Relaxed structures from a DFT study of Ta in place of Ti at the 180° domain wall on (100) in tetragonal BaTiO3

They can include metastable forms and reference structures, such as a clean host or a free molecule. Learned potentials proposed many of the starting structures, and made any amorphous part.

The defect with the wall at one place (Ba36O108TaTi35, charge +1), relaxed in r2SCAN+rVV10:
180
Lattice="8.3186 0 0 0 7.8106 0 -0.0004 0 35.1627" pbc="T T T"
Ba 4.144 0.02 0.002
Ba 8.303 0.02 0.002
O 2.064 1.972 0.002
O 6.224 1.972 0.002
Ba 4.144 3.925 0.002
Ba 8.303 3.925 0.002
O 2.064 5.877 0.002
O 6.224 5.877 0.002
O 2.113 0.019 1.954
O 6.272 0.019 1.954
O 0.102 1.972 1.959
Ti 1.931 1.972 1.954
O 4.262 1.972 1.959
Ti 6.091 1.972 1.952
O 2.113 3.925 1.954
O 6.272 3.924 1.954
O 0.103 5.877 1.959
Ti 1.931 5.878 1.951
O 4.261 5.877 1.959
Ti 6.09 5.878 1.953
Ba 4.086 0.02 3.903
Ba 8.244 0.02 3.902
O 2.111 1.972 3.911
O 6.27 1.972 3.911
Ba 4.086 3.924 3.903
Ba 8.244 3.924 3.902
O 2.111 5.877 3.911
O 6.27 5.877 3.911
Ti 1.927 1.972 5.849
Ti 6.086 1.973 5.846
Ti 1.927 5.877 5.841
Ti 6.085 5.878 5.847
O 2.107 0.019 5.864
O 6.266 0.019 5.863
O 0.103 1.972 5.859
O 4.262 1.972 5.859
O 2.107 3.926 5.864
O 6.266 3.924 5.863
O 0.104 5.878 5.858
O 4.261 5.878 5.859
Ba 4.087 0.021 7.801
Ba 8.245 0.02 7.801
O 2.113 1.972 7.818
O 6.272 1.972 7.816
Ba 4.087 3.924 7.801
Ba 8.245 3.924 7.801
O 2.113 5.878 7.817
O 6.272 5.877 7.817
Ti 1.929 1.972 9.747
Ti 6.089 1.972 9.741
Ti 1.93 5.877 9.728
Ti 6.087 5.877 9.743
O 2.11 0.019 9.771
O 6.268 0.019 9.769
O 0.105 1.972 9.761
O 4.265 1.972 9.762
O 2.11 3.926 9.771
O 6.268 3.925 9.769
O 0.106 5.877 9.76
O 4.263 5.877 9.762
Ba 4.091 0.023 11.699
Ba 8.249 0.021 11.698
O 2.113 1.972 11.726
O 6.279 1.972 11.722
Ba 4.091 3.922 11.699
Ba 8.249 3.924 11.698
O 2.115 5.878 11.725
O 6.276 5.877 11.725
Ti 6.102 1.971 13.638
Ti 1.935 5.879 13.613
Ti 6.091 5.877 13.643
O 2.113 0.018 13.681
O 6.275 0.019 13.675
O 0.103 1.972 13.668
Ti 1.932 1.973 13.655
O 4.273 1.972 13.66
O 2.113 3.926 13.681
O 6.275 3.925 13.675
O 0.11 5.878 13.674
O 4.268 5.877 13.664
Ba 4.128 0.045 15.585
Ba 8.228 0.032 15.597
O 2.118 1.972 15.637
O 6.277 1.971 15.629
Ba 4.127 3.9 15.585
Ba 8.228 3.912 15.598
O 2.14 5.877 15.623
O 6.261 5.877 15.641
O 2.133 0.028 17.58
O 6.259 0.008 17.58
O 0.115 1.972 17.579
Ti 1.933 1.972 17.58
O 4.266 1.972 17.58
Ti 6.086 1.974 17.581
O 2.132 3.916 17.58
O 6.26 3.934 17.58
O 0.102 5.878 17.579
Ta 2.014 5.878 17.58
O 4.194 5.877 17.58
Ti 6.09 5.879 17.581
O 2.114 1.972 19.523
O 6.273 1.971 19.53
O 2.136 5.877 19.536
O 6.258 5.877 19.518
Ba 4.125 0.045 19.577
Ba 8.226 0.033 19.564
Ba 4.125 3.901 19.577
Ba 8.226 3.913 19.564
O 2.112 0.018 21.482
O 6.274 0.018 21.488
O 0.097 1.972 21.49
Ti 1.932 1.973 21.507
O 4.266 1.972 21.498
Ti 6.101 1.973 21.523
O 2.112 3.926 21.482
O 6.274 3.925 21.488
O 0.104 5.878 21.483
Ti 1.934 5.878 21.549
O 4.261 5.877 21.494
Ti 6.091 5.879 21.519
O 2.061 1.972 23.437
O 6.225 1.971 23.441
O 2.06 5.877 23.439
O 6.224 5.877 23.438
Ba 4.139 0.022 23.466
Ba 8.297 0.022 23.465
Ba 4.139 3.923 23.466
Ba 8.297 3.923 23.465
O 2.01 0.018 25.392
O 6.17 0.019 25.393
Ti 2.192 1.973 25.421
O 4.022 1.972 25.407
Ti 6.353 1.973 25.428
O 8.183 1.972 25.409
O 2.01 3.925 25.392
O 6.17 3.924 25.393
Ti 2.193 5.879 25.44
O 4.021 5.877 25.408
Ti 6.353 5.878 25.427
O 8.183 5.877 25.408
O 2.015 1.971 27.349
O 2.015 5.877 27.349
O 6.174 5.877 27.35
Ba 0.04 0.021 27.366
Ba 4.2 0.021 27.366
O 6.175 1.971 27.35
Ba 0.04 3.925 27.366
Ba 4.2 3.924 27.366
O 2.02 0.018 29.303
O 6.18 0.019 29.304
Ti 2.201 1.974 29.32
O 4.025 1.972 29.309
Ti 6.36 1.973 29.323
O 8.184 1.972 29.309
O 2.02 3.925 29.303
O 6.18 3.924 29.304
Ti 2.201 5.879 29.328
O 4.024 5.877 29.309
Ti 6.361 5.878 29.322
O 8.184 5.877 29.309
Ba 0.042 0.021 31.265
Ba 4.202 0.021 31.265
O 2.017 1.971 31.256
O 6.176 1.971 31.256
Ba 0.042 3.925 31.265
Ba 4.202 3.925 31.265
O 2.017 5.877 31.255
O 6.176 5.877 31.256
O 2.015 0.018 33.213
O 6.174 0.019 33.213
Ti 2.196 1.973 33.215
O 4.026 1.972 33.209
Ti 6.356 1.974 33.216
O 8.185 1.972 33.209
O 2.015 3.925 33.213
O 6.174 3.924 33.213
Ti 2.197 5.878 33.218
O 4.025 5.877 33.209
Ti 6.356 5.879 33.216
O 8.185 5.877 33.209
